Relaxed structures: Fm-3m LaMg3(110) on Fd-3m YPt2(110)

1 cell of LaMg3(110) on 1 of YPt2(110), with [1-10] along [1-10]; the film is strained by +2.2% and +2.2% in the plane and −1.2% along its normal. The learned potential PET-MAD placed the film on the substrate, for up to three pairs of terminations. DFT then relaxed up to 6 Å on each side of the interface, with the rest of the substrate held and the rest of the film rigid, and the same atoms of each slab alone.

The interface (5 La, 15 Mg, 20 Pt and 10 Y atoms), relaxed in r2SCAN+rVV10:
50
Lattice="5.3971 0 0 0 7.6326 0 0 0 38.4" pbc="T T F"
Y 2.7 3.676 7.075
Y 0.004 5.869 7.073
Pt 4.052 0.95 7.405
Pt 1.351 0.961 7.404
Pt 5.393 3.143 8.012
Pt 2.696 6.404 8.016
Pt 1.355 4.763 9.694
Pt 4.054 4.778 9.692
Y 0.008 0.009 9.786
Y 2.706 1.896 9.787
Pt 5.395 2.851 10.966
Pt 2.699 6.691 10.966
Pt 1.349 0.954 12.334
Pt 4.048 0.954 12.334
Y 2.699 3.816 12.334
Y 0 5.724 12.334
Pt 0 2.862 13.684
Pt 2.699 6.679 13.684
Y 2.733 1.87 14.974
Pt 1.439 4.706 14.989
Y 0.024 7.596 15.045
Pt 4.145 4.834 15.073
Pt 0.107 2.833 16.365
Pt 2.607 6.717 16.36
Pt 4.088 0.897 17.594
Y 2.824 3.804 17.563
Pt 1.397 1.014 17.933
Y 0.178 5.884 17.898
Pt 5.139 3.009 19.029
Pt 2.943 6.415 19.014
Mg 4.569 0.594 20.266
La 1.846 2.702 20.702
Mg 4.371 4.851 20.72
Mg 1.695 6.595 21.211
Mg 4.475 2.843 23.444
Mg 1.759 4.687 23.506
La 4.458 6.71 23.459
Mg 1.755 0.971 23.553
Mg 4.47 0.977 26.128
La 1.771 2.848 26.127
Mg 4.47 4.718 26.127
Mg 1.772 6.665 26.127
Mg 1.769 0.913 28.661
Mg 4.468 2.843 28.736
Mg 1.77 4.78 28.663
La 4.466 6.667 28.759
Mg 1.766 6.661 31.09
La 1.762 2.843 31.22
Mg 4.461 0.896 31.401
Mg 4.462 4.792 31.396

The strained slab of Fm-3m LaMg3(110) alone (5 La and 15 Mg atoms), relaxed in r2SCAN+rVV10:
20
Lattice="5.3971 0 0 0 7.6326 0 0 0 24" pbc="T T F"
Mg 4.47 0.928 6.637
Mg 4.47 4.798 6.642
La 1.772 2.862 6.813
Mg 1.771 6.683 6.981
Mg 4.471 2.863 9.34
La 4.468 6.683 9.313
Mg 1.769 0.919 9.432
Mg 1.769 4.811 9.429
Mg 4.479 0.994 12.008
La 1.78 2.865 12.008
Mg 4.479 4.736 12.008
Mg 1.781 6.682 12.008
Mg 1.778 0.93 14.542
Mg 1.779 4.797 14.543
Mg 4.477 2.86 14.617
La 4.475 6.684 14.64
Mg 1.775 6.678 16.971
La 1.771 2.86 17.101
Mg 4.47 0.913 17.282
Mg 4.471 4.809 17.277

The interface (5 La, 15 Mg, 20 Pt and 10 Y atoms), relaxed in r2SCAN+rVV10:
50
Lattice="5.3971 0 0 0 7.6326 0 0 0 38.4" pbc="T T F"
Pt 2.7 7.082 6.746
Y 0.003 7.428 7.736
Y 2.7 1.998 7.783
Pt 1.338 4.702 8.156
Pt 4.061 4.707 8.157
Pt 5.395 2.526 8.855
Pt 2.697 6.668 9.308
Pt 1.348 0.966 10.59
Pt 4.051 0.961 10.593
Y 2.702 3.785 10.595
Y 0.003 5.72 10.617
Pt 0.001 2.923 11.807
Pt 2.697 6.707 11.947
Y 0 0 13.23
Y 2.699 1.908 13.23
Pt 1.349 4.77 13.23
Pt 4.048 4.77 13.23
Pt 5.395 2.901 14.625
Pt 2.696 6.672 14.576
Y 0.015 5.646 15.84
Pt 4.08 0.928 15.899
Pt 1.384 0.98 15.896
Y 2.713 3.839 15.895
Pt 2.697 6.638 17.227
Pt 0.002 2.697 17.505
Y 2.703 1.934 18.429
Y 0.009 7.418 18.437
Pt 1.365 4.73 18.697
Pt 4.041 4.731 18.7
Pt 2.723 7.001 19.909
La 5.383 2.85 20.711
Mg 2.682 4.653 21.114
Mg 5.368 6.491 21.388
Mg 2.676 1.175 21.642
Mg 5.386 0.985 23.776
Mg 5.386 4.583 23.764
La 2.685 6.559 23.862
Mg 2.687 2.885 23.995
Mg 2.687 0.931 26.514
La 5.385 2.802 26.514
Mg 2.686 4.673 26.514
Mg 5.385 6.619 26.514
Mg 5.382 0.868 29.048
Mg 5.384 4.735 29.049
Mg 2.684 2.798 29.123
La 2.683 6.622 29.146
Mg 5.38 6.616 31.477
La 5.375 2.797 31.607
Mg 2.677 0.851 31.788
Mg 2.678 4.747 31.783

The interface (5 La, 15 Mg, 20 Pt and 10 Y atoms), relaxed in r2SCAN+rVV10:
50
Lattice="5.3971 0 0 0 7.6326 0 0 0 38.4" pbc="T T F"
Pt 5.391 2.519 6.652
Pt 2.693 7.035 6.658
Y 2.693 2.052 7.575
Y 5.394 7.498 7.58
Pt 1.345 4.776 7.921
Pt 4.043 4.769 7.92
Pt 0.001 2.881 9.232
Pt 2.699 6.658 9.237
Pt 1.353 0.957 10.532
Pt 4.052 0.952 10.534
Y 2.7 3.793 10.516
Y 0 5.747 10.517
Pt 0 2.862 11.867
Pt 2.699 6.679 11.867
Y 0 0 13.216
Y 2.699 1.908 13.216
Pt 1.349 4.77 13.216
Pt 4.048 4.77 13.216
Pt 0 2.898 14.605
Pt 2.7 6.623 14.62
Y 2.704 3.81 15.747
Pt 4.06 0.939 15.848
Pt 1.358 0.954 15.846
Y 0.006 5.724 15.784
Pt 0.002 2.642 17.462
Pt 2.699 6.889 17.469
Pt 1.359 4.76 18.322
Pt 4.047 4.764 18.32
Y 2.702 2.027 18.366
Y 0.003 7.531 18.488
Mg 2.703 6.225 20.224
La 0.004 3.601 20.648
Mg 2.705 1.377 21.518
Mg 0.007 7.103 21.728
Mg 0.01 1.486 23.816
Mg 0.01 4.948 23.92
Mg 2.708 3.216 24.005
La 2.708 6.899 23.957
Mg 2.709 1.3 26.596
La 0.01 3.17 26.595
Mg 2.708 5.041 26.595
Mg 0.011 6.988 26.596
Mg 0.008 1.236 29.129
Mg 0.009 5.103 29.131
Mg 2.707 3.166 29.204
La 2.705 6.99 29.227
Mg 0.005 6.984 31.558
La 0.001 3.166 31.688
Mg 2.7 1.219 31.87
Mg 2.701 5.115 31.865
